Relaxed structures: Fm-3m LiCl(100) on P42/mnm NiF2(100)

6 cells of LiCl(100) on 5 of NiF2(100), with [01-3] along [012]; the film is strained by −4.2% and −4.9% in the plane and +3.5% along its normal. The learned potential PET-MAD placed the film on the substrate, for up to three pairs of terminations. DFT then relaxed up to 6 Å on each side of the interface, with the rest of the substrate held and the rest of the film rigid, and the same atoms of each slab alone.

The interface (48 Cl, 80 F, 48 Li and 40 Ni atoms), relaxed in r2SCAN+rVV10:
216
Lattice="-6.1155 4.6184 0 -3.0578 -9.2369 0 0 0 53.76" pbc="T T F"
F -3.059 -7.576 7.272
F -6.116 -2.957 7.272
F -3.059 -2.957 7.272
F -6.116 1.661 7.272
F -3.059 1.661 7.272
Ni -4.587 -6.989 8.249
Ni -7.645 -2.37 8.249
Ni -4.587 -2.37 8.249
Ni -1.53 -2.37 8.249
Ni -4.587 2.248 8.249
F -6.116 -5.92 9.099
F -3.059 -5.92 9.099
F -6.116 -1.302 9.099
F -3.059 -1.302 9.099
F -6.116 3.317 9.099
F -7.646 -3.675 9.69
F -4.588 -3.675 9.69
F -1.53 -3.675 9.69
F -4.588 0.944 9.69
F -1.53 0.944 9.69
Ni -6.117 -4.617 10.57
Ni -3.059 -4.617 10.57
Ni -6.117 0.002 10.57
Ni -3.059 0.002 10.57
Ni -0.001 0.002 10.57
F -7.645 -5.542 11.456
F -4.588 -5.542 11.456
F -7.645 -0.923 11.456
F -4.588 -0.923 11.456
F -1.53 -0.923 11.456
F -3.058 -7.843 11.965
F -6.115 -3.224 11.965
F -3.058 -3.224 11.965
F -6.115 1.394 11.965
F -3.058 1.394 11.965
Ni -4.587 -6.928 12.858
Ni -7.644 -2.309 12.858
Ni -4.587 -2.309 12.858
Ni -1.529 -2.309 12.858
Ni -4.587 2.309 12.858
F -6.115 -6.017 13.769
F -3.058 -6.017 13.769
F -6.115 -1.398 13.769
F -3.058 -1.398 13.769
F -6.115 3.22 13.769
F -7.644 -3.707 14.256
F -4.587 -3.707 14.256
F -1.529 -3.707 14.256
F -4.587 0.911 14.256
F -1.529 0.911 14.256
Ni -6.115 -4.618 15.167
Ni -3.058 -4.618 15.167
Ni -6.115 0 15.167
Ni -3.058 0 15.167
Ni 0 0 15.167
F -7.644 -5.529 16.078
F -4.587 -5.529 16.078
F -7.644 -0.911 16.078
F -4.587 -0.911 16.078
F -1.529 -0.911 16.078
F -3.058 -7.839 16.565
F -6.115 -3.22 16.565
F -3.058 -3.22 16.565
F -6.115 1.398 16.565
F -3.058 1.398 16.565
Ni -4.587 -6.928 17.476
Ni -7.644 -2.309 17.476
Ni -4.587 -2.309 17.476
Ni -1.529 -2.309 17.476
Ni -4.587 2.309 17.476
F -6.115 -6.017 18.387
F -3.058 -6.017 18.387
F -6.115 -1.398 18.387
F -3.058 -1.398 18.387
F -6.115 3.22 18.387
F -7.644 -3.707 18.874
F -4.587 -3.707 18.874
F -1.529 -3.707 18.874
F -4.587 0.911 18.874
F -1.529 0.911 18.874
Ni -6.115 -4.618 19.785
Ni -3.058 -4.618 19.785
Ni -6.115 0 19.785
Ni -3.058 0 19.785
Ni 0 0 19.785
F -7.644 -5.564 20.66
F -4.586 -5.553 20.653
F -7.638 -0.919 20.686
F -4.594 -0.92 20.68
F -1.53 -0.928 20.68
F -3.024 -7.854 21.217
F -6.111 -3.234 21.227
F -3.072 -3.24 21.229
F -6.125 1.361 21.239
F -3.07 1.366 21.223
Ni -4.579 -6.925 22.061
Ni -7.613 -2.267 22.128
Ni -4.602 -2.279 22.117
Ni -1.534 -2.3 22.119
Ni -4.604 2.323 22.111
F -6.098 -5.952 22.906
F -3.073 -5.951 22.93
F -6.128 3.326 22.92
F -6.083 -1.296 23.027
F -3.075 -1.338 22.958
F -7.596 -3.618 23.581
F -4.607 -3.594 23.62
F -1.567 -3.642 23.604
F -4.592 1.023 23.614
F -1.523 1.047 23.571
Ni -6.132 -4.688 24.377
Ni -3.093 -4.67 24.39
Ni -9.154 -4.575 24.431
Ni -3.02 0.008 24.363
Ni -6.134 0.057 24.555
F -7.648 -5.671 25.143
F -7.703 -1.009 25.198
F -1.515 -0.896 25.158
F -4.627 -5.389 25.332
F -4.474 -0.659 25.458
Cl -2.739 -8.096 26.56
Cl -6.513 1.148 26.663
Li -5.6 3.317 26.769
Li -7.63 -1.419 26.991
Li -4.486 -0.094 27.314
Cl -5.507 -2.234 27.908
Cl -3.64 2.647 27.954
Li -4.514 -7.524 28.071
Cl -3.398 -5.097 28.125
Cl -2.268 -0.595 28.058
Li -3.015 -2.772 28.233
Li -5.673 -4.536 28.253
Li -2.17 -0.531 30.516
Li -3.757 2.501 30.459
Cl -4.42 -7.474 30.586
Li -5.26 -2.044 30.628
Li -3.612 -5.183 30.687
Cl -5.977 -4.405 30.66
Cl -2.917 -2.849 30.686
Cl -4.491 0.229 30.667
Cl -5.992 3.313 30.702
Cl -7.495 -1.333 30.813
Li -6.716 0.999 30.947
Li -8.273 -3.643 30.954
Li -4.452 -7.476 33.354
Cl -3.687 -5.167 33.354
Li -5.981 -4.397 33.354
Cl -8.274 -3.627 33.354
Li -2.923 -2.857 33.354
Cl -5.216 -2.088 33.354
Li -7.51 -1.318 33.354
Cl -2.159 -0.548 33.354
Li -4.452 0.222 33.354
Cl -6.745 0.991 33.354
Cl -3.687 2.531 33.354
Li -5.981 3.301 33.354
Cl -4.452 -7.476 35.983
Li -3.687 -5.167 35.983
Cl -5.981 -4.397 35.983
Li -8.274 -3.627 35.983
Cl -2.923 -2.857 35.983
Li -5.216 -2.088 35.983
Cl -7.51 -1.318 35.983
Li -2.159 -0.548 35.983
Cl -4.452 0.222 35.983
Li -6.745 0.991 35.983
Li -3.687 2.531 35.983
Cl -5.981 3.301 35.983
Li -4.452 -7.476 38.613
Cl -3.687 -5.167 38.613
Li -5.981 -4.397 38.613
Cl -8.274 -3.627 38.613
Li -2.923 -2.857 38.613
Cl -5.216 -2.088 38.613
Li -7.51 -1.318 38.613
Cl -2.159 -0.548 38.613
Li -4.452 0.222 38.613
Cl -6.745 0.991 38.613
Cl -3.687 2.531 38.613
Li -5.981 3.301 38.613
Cl -4.452 -7.476 41.242
Li -3.687 -5.167 41.242
Cl -5.981 -4.397 41.242
Li -8.274 -3.627 41.242
Cl -2.923 -2.857 41.242
Li -5.216 -2.088 41.242
Cl -7.51 -1.318 41.242
Li -2.159 -0.548 41.242
Cl -4.452 0.222 41.242
Li -6.745 0.991 41.242
Li -3.687 2.531 41.242
Cl -5.981 3.301 41.242
Cl -3.688 -5.168 43.836
Cl -8.275 -3.628 43.836
Cl -5.217 -2.089 43.836
Cl -2.159 -0.549 43.836
Cl -6.746 0.99 43.836
Cl -3.688 2.529 43.836
Li -4.452 -7.476 43.92
Li -5.981 -4.397 43.92
Li -2.923 -2.858 43.92
Li -7.51 -1.318 43.92
Li -4.452 0.221 43.92
Li -5.981 3.3 43.92
Li -3.685 -5.168 46.298
Li -8.271 -3.629 46.298
Li -5.214 -2.09 46.298
Li -2.156 -0.55 46.298
Li -6.743 0.989 46.298
Li -3.685 2.529 46.298
Cl -4.45 -7.479 46.507
Cl -5.979 -4.4 46.507
Cl -2.921 -2.861 46.507
Cl -7.508 -1.321 46.507
Cl -4.45 0.218 46.507
Cl -5.979 3.297 46.507

The strained slab of Fm-3m LiCl(100) alone (48 Cl and 48 Li atoms), relaxed in r2SCAN+rVV10:
96
Lattice="-6.1155 4.6184 0 -3.0578 -9.2369 0 0 0 32" pbc="T T F"
Cl -3.694 -5.165 6.784
Cl -8.284 -3.628 6.792
Cl -5.224 -2.086 6.785
Cl -2.164 -0.55 6.79
Cl -6.748 0.992 6.791
Cl -3.69 2.532 6.782
Li -4.451 -7.478 6.999
Li -5.994 -4.39 7.003
Li -2.924 -2.855 7.003
Li -7.517 -1.316 7.006
Li -4.458 0.223 6.995
Li -5.983 3.298 7.007
Li -3.692 -5.164 9.352
Li -8.278 -3.624 9.4
Li -5.218 -2.084 9.362
Li -2.163 -0.545 9.355
Li -6.747 0.996 9.387
Li -3.689 2.533 9.357
Cl -4.457 -7.473 9.462
Cl -5.983 -4.395 9.462
Cl -2.929 -2.855 9.462
Cl -7.513 -1.315 9.468
Cl -4.456 0.225 9.459
Cl -5.984 3.302 9.467
Li -4.457 -7.472 12.064
Cl -3.693 -5.163 12.064
Li -5.986 -4.393 12.064
Cl -8.279 -3.623 12.064
Li -2.928 -2.854 12.064
Cl -5.222 -2.084 12.064
Li -7.515 -1.314 12.064
Cl -2.164 -0.545 12.064
Li -4.457 0.225 12.064
Cl -6.75 0.995 12.064
Cl -3.693 2.534 12.064
Li -5.986 3.304 12.064
Cl -4.457 -7.472 14.694
Li -3.693 -5.163 14.694
Cl -5.986 -4.393 14.694
Li -8.279 -3.623 14.694
Cl -2.928 -2.854 14.694
Li -5.222 -2.084 14.694
Cl -7.515 -1.314 14.694
Li -2.164 -0.545 14.694
Cl -4.457 0.225 14.694
Li -6.75 0.995 14.694
Li -3.693 2.534 14.694
Cl -5.986 3.304 14.694
Li -4.457 -7.472 17.323
Cl -3.693 -5.163 17.323
Li -5.986 -4.393 17.323
Cl -8.279 -3.623 17.323
Li -2.928 -2.854 17.323
Cl -5.222 -2.084 17.323
Li -7.515 -1.314 17.323
Cl -2.164 -0.545 17.323
Li -4.457 0.225 17.323
Cl -6.75 0.995 17.323
Cl -3.693 2.534 17.323
Li -5.986 3.304 17.323
Cl -4.457 -7.472 19.953
Li -3.693 -5.163 19.953
Cl -5.986 -4.393 19.953
Li -8.279 -3.623 19.953
Cl -2.928 -2.854 19.953
Li -5.222 -2.084 19.953
Cl -7.515 -1.314 19.953
Li -2.164 -0.545 19.953
Cl -4.457 0.225 19.953
Li -6.75 0.995 19.953
Li -3.693 2.534 19.953
Cl -5.986 3.304 19.953
Cl -3.694 -5.164 22.546
Cl -8.28 -3.625 22.546
Cl -5.223 -2.086 22.546
Cl -2.165 -0.546 22.546
Cl -6.752 0.994 22.546
Cl -3.694 2.533 22.546
Li -4.457 -7.473 22.63
Li -5.986 -4.394 22.63
Li -2.928 -2.854 22.63
Li -7.515 -1.315 22.63
Li -4.457 0.225 22.63
Li -5.986 3.304 22.63
Li -3.69 -5.165 25.008
Li -8.277 -3.625 25.008
Li -5.219 -2.086 25.008
Li -2.161 -0.547 25.008
Li -6.748 0.993 25.008
Li -3.69 2.532 25.008
Cl -4.456 -7.476 25.218
Cl -5.984 -4.397 25.218
Cl -2.927 -2.857 25.218
Cl -7.513 -1.318 25.218
Cl -4.456 0.222 25.218
Cl -5.985 3.301 25.218
